Relaxed structures: Sc2AsTe

Biaxial strain was applied to Sc2AsTe in the (0001) plane. Positive strain is tensile. Indices refer to the conventional cell of the ordered crystal (P63/mmc). The atoms and the rest of the lattice relaxed, so that the only stress is the imposed one.

Sc2AsTe (P63/mmc), relaxed in LDA (VASP):
{"group": "P6_3/mmc", "cell": {"a": 3.889, "c": 13.1}, "sites": [["As", "2a", 0, 0, 0], ["Sc", "4f", "1/3", "2/3", 0.6079], ["Te", "2c", "1/3", "2/3", 0.25]]}

Sc2AsTe (P63/mmc), relaxed in TM (VASP):
{"group": "P6_3/mmc", "cell": {"a": 3.944, "c": 13.277}, "sites": [["As", "2a", 0, 0, 0], ["Sc", "4f", "1/3", "2/3", 0.6077], ["Te", "2c", "1/3", "2/3", 0.25]]}

Sc2AsTe (P63/mmc), relaxed in optB88-vdW (CP2K):
{"group": "P6_3/mmc", "cell": {"a": 3.995, "c": 13.362}, "sites": [["As", "2a", 0, 0, 0], ["Sc", "4f", "1/3", "2/3", 0.6073], ["Te", "2c", "1/3", "2/3", 0.25]]}

Sc2AsTe (P63/mmc), -1% biaxial strain in the (0001) plane, relaxed in r2SCAN (our DFT code):
{"group": "P6_3/mmc", "cell": {"a": 3.937, "c": 13.449}, "sites": [["As", "2a", 0, 0, 0], ["Sc", "4f", "1/3", "2/3", 0.6074], ["Te", "2c", "1/3", "2/3", 0.25]]}

Sc2AsTe (P63/mmc), -1% biaxial strain in the (0001) plane, relaxed in PBEsol (our DFT code):
{"group": "P6_3/mmc", "cell": {"a": 3.883, "c": 13.322}, "sites": [["As", "2a", 0, 0, 0], ["Sc", "4f", "1/3", "2/3", 0.6079], ["Te", "2c", "1/3", "2/3", 0.25]]}

Sc2AsTe (P63/mmc), -1% biaxial strain in the (0001) plane, relaxed in LDA (VASP):
{"group": "P6_3/mmc", "cell": {"a": 3.85, "c": 13.213}, "sites": [["As", "2a", 0, 0, 0], ["Sc", "4f", "1/3", "2/3", 0.6081], ["Te", "2c", "1/3", "2/3", 0.25]]}

Sc2AsTe (P63/mmc), -1% biaxial strain in the (0001) plane, relaxed in r2SCAN+D3(BJ)-ATM (our DFT code):
{"group": "P6_3/mmc", "cell": {"a": 3.917, "c": 13.391}, "sites": [["As", "2a", 0, 0, 0], ["Sc", "4f", "1/3", "2/3", 0.6076], ["Te", "2c", "1/3", "2/3", 0.25]]}

Sc2AsTe (P63/mmc), -1% biaxial strain in the (0001) plane, relaxed in TM (VASP):
{"group": "P6_3/mmc", "cell": {"a": 3.906, "c": 13.379}, "sites": [["As", "2a", 0, 0, 0], ["Sc", "4f", "1/3", "2/3", 0.6084], ["Te", "2c", "1/3", "2/3", 0.25]]}

Sc2AsTe (P63/mmc), -2% biaxial strain in the (0001) plane, relaxed in r2SCAN (our DFT code):
{"group": "P6_3/mmc", "cell": {"a": 3.897, "c": 13.552}, "sites": [["As", "2a", 0, 0, 0], ["Sc", "4f", "1/3", "2/3", 0.6076], ["Te", "2c", "1/3", "2/3", 0.25]]}

Sc2AsTe (P63/mmc), -2% biaxial strain in the (0001) plane, relaxed in PBEsol (our DFT code):
{"group": "P6_3/mmc", "cell": {"a": 3.843, "c": 13.434}, "sites": [["As", "2a", 0, 0, 0], ["Sc", "4f", "1/3", "2/3", 0.6081], ["Te", "2c", "1/3", "2/3", 0.25]]}

Sc2AsTe (P63/mmc), -2% biaxial strain in the (0001) plane, relaxed in LDA (VASP):
{"group": "P6_3/mmc", "cell": {"a": 3.811, "c": 13.328}, "sites": [["As", "2a", 0, 0, 0], ["Sc", "4f", "1/3", "2/3", 0.6083], ["Te", "2c", "1/3", "2/3", 0.25]]}

Sc2AsTe (P63/mmc), -2% biaxial strain in the (0001) plane, relaxed in r2SCAN+D3(BJ)-ATM (our DFT code):
{"group": "P6_3/mmc", "cell": {"a": 3.878, "c": 13.496}, "sites": [["As", "2a", 0, 0, 0], ["Sc", "4f", "1/3", "2/3", 0.6078], ["Te", "2c", "1/3", "2/3", 0.25]]}

Sc2AsTe (P63/mmc), -2% biaxial strain in the (0001) plane, relaxed in TM (VASP):
{"group": "P6_3/mmc", "cell": {"a": 3.866, "c": 13.494}, "sites": [["As", "2a", 0, 0, 0], ["Sc", "4f", "1/3", "2/3", 0.6084], ["Te", "2c", "1/3", "2/3", 0.25]]}

Sc2AsTe (P63/mmc), -3% biaxial strain in the (0001) plane, relaxed in r2SCAN (our DFT code):
{"group": "P6_3/mmc", "cell": {"a": 3.857, "c": 13.657}, "sites": [["As", "2a", 0, 0, 0], ["Sc", "4f", "1/3", "2/3", 0.6078], ["Te", "2c", "1/3", "2/3", 0.25]]}

Sc2AsTe (P63/mmc), -3% biaxial strain in the (0001) plane, relaxed in PBEsol (our DFT code):
{"group": "P6_3/mmc", "cell": {"a": 3.804, "c": 13.55}, "sites": [["As", "2a", 0, 0, 0], ["Sc", "4f", "1/3", "2/3", 0.6084], ["Te", "2c", "1/3", "2/3", 0.25]]}

Sc2AsTe (P63/mmc), -3% biaxial strain in the (0001) plane, relaxed in LDA (VASP):
{"group": "P6_3/mmc", "cell": {"a": 3.773, "c": 13.445}, "sites": [["As", "2a", 0, 0, 0], ["Sc", "4f", "1/3", "2/3", 0.6086], ["Te", "2c", "1/3", "2/3", 0.25]]}

Sc2AsTe (P63/mmc), -3% biaxial strain in the (0001) plane, relaxed in r2SCAN+D3(BJ)-ATM (our DFT code):
{"group": "P6_3/mmc", "cell": {"a": 3.838, "c": 13.603}, "sites": [["As", "2a", 0, 0, 0], ["Sc", "4f", "1/3", "2/3", 0.608], ["Te", "2c", "1/3", "2/3", 0.25]]}

Sc2AsTe (P63/mmc), -3% biaxial strain in the (0001) plane, relaxed in TM (VASP):
{"group": "P6_3/mmc", "cell": {"a": 3.827, "c": 13.632}, "sites": [["As", "2a", 0, 0, 0], ["Sc", "4f", "1/3", "2/3", 0.6084], ["Te", "2c", "1/3", "2/3", 0.25]]}

Sc2AsTe (P63/mmc), -3% biaxial strain in the (0001) plane, relaxed in HSE06 (our DFT code):
{"group": "P6_3/mmc", "cell": {"a": 3.841, "c": 13.619}, "sites": [["As", "2a", 0, 0, 0], ["Sc", "4f", "1/3", "2/3", 0.608], ["Te", "2c", "1/3", "2/3", 0.25]]}

Sc2AsTe (P63/mmc), -3% biaxial strain in the (0001) plane, relaxed in optB88-vdW (CP2K):
{"group": "P6_3/mmc", "cell": {"a": 3.875, "c": 13.69}, "sites": [["As", "2a", 0, 0, 0], ["Sc", "4f", "1/3", "2/3", 0.6079], ["Te", "2c", "1/3", "2/3", 0.25]]}

Sc2AsTe (P63/mmc), -3% biaxial strain in the (0001) plane, other dimensions held, relaxed in r2SCAN (our DFT code):
{"group": "P6_3/mmc", "cell": {"a": 3.857, "c": 13.346}, "sites": [["As", "2a", 0, 0, 0], ["Sc", "4f", "1/3", "2/3", 0.608], ["Te", "2c", "1/3", "2/3", 0.25]]}

Sc2AsTe (P63/mmc), -3% biaxial strain in the (0001) plane, other dimensions held, relaxed in PBEsol (our DFT code):
{"group": "P6_3/mmc", "cell": {"a": 3.804, "c": 13.21}, "sites": [["As", "2a", 0, 0, 0], ["Sc", "4f", "1/3", "2/3", 0.6085], ["Te", "2c", "1/3", "2/3", 0.25]]}

Sc2AsTe (P63/mmc), -3% biaxial strain in the (0001) plane, other dimensions held, relaxed in LDA (VASP):
{"group": "P6_3/mmc", "cell": {"a": 3.773, "c": 13.101}, "sites": [["As", "2a", 0, 0, 0], ["Sc", "4f", "1/3", "2/3", 0.6087], ["Te", "2c", "1/3", "2/3", 0.25]]}

Sc2AsTe (P63/mmc), -3% biaxial strain in the (0001) plane, other dimensions held, relaxed in r2SCAN+D3(BJ)-ATM (our DFT code):
{"group": "P6_3/mmc", "cell": {"a": 3.838, "c": 13.287}, "sites": [["As", "2a", 0, 0, 0], ["Sc", "4f", "1/3", "2/3", 0.6082], ["Te", "2c", "1/3", "2/3", 0.25]]}

Sc2AsTe (P63/mmc), -3% biaxial strain in the (0001) plane, other dimensions held, relaxed in TM (VASP):
{"group": "P6_3/mmc", "cell": {"a": 3.827, "c": 13.266}, "sites": [["As", "2a", 0, 0, 0], ["Sc", "4f", "1/3", "2/3", 0.6081], ["Te", "2c", "1/3", "2/3", 0.25]]}
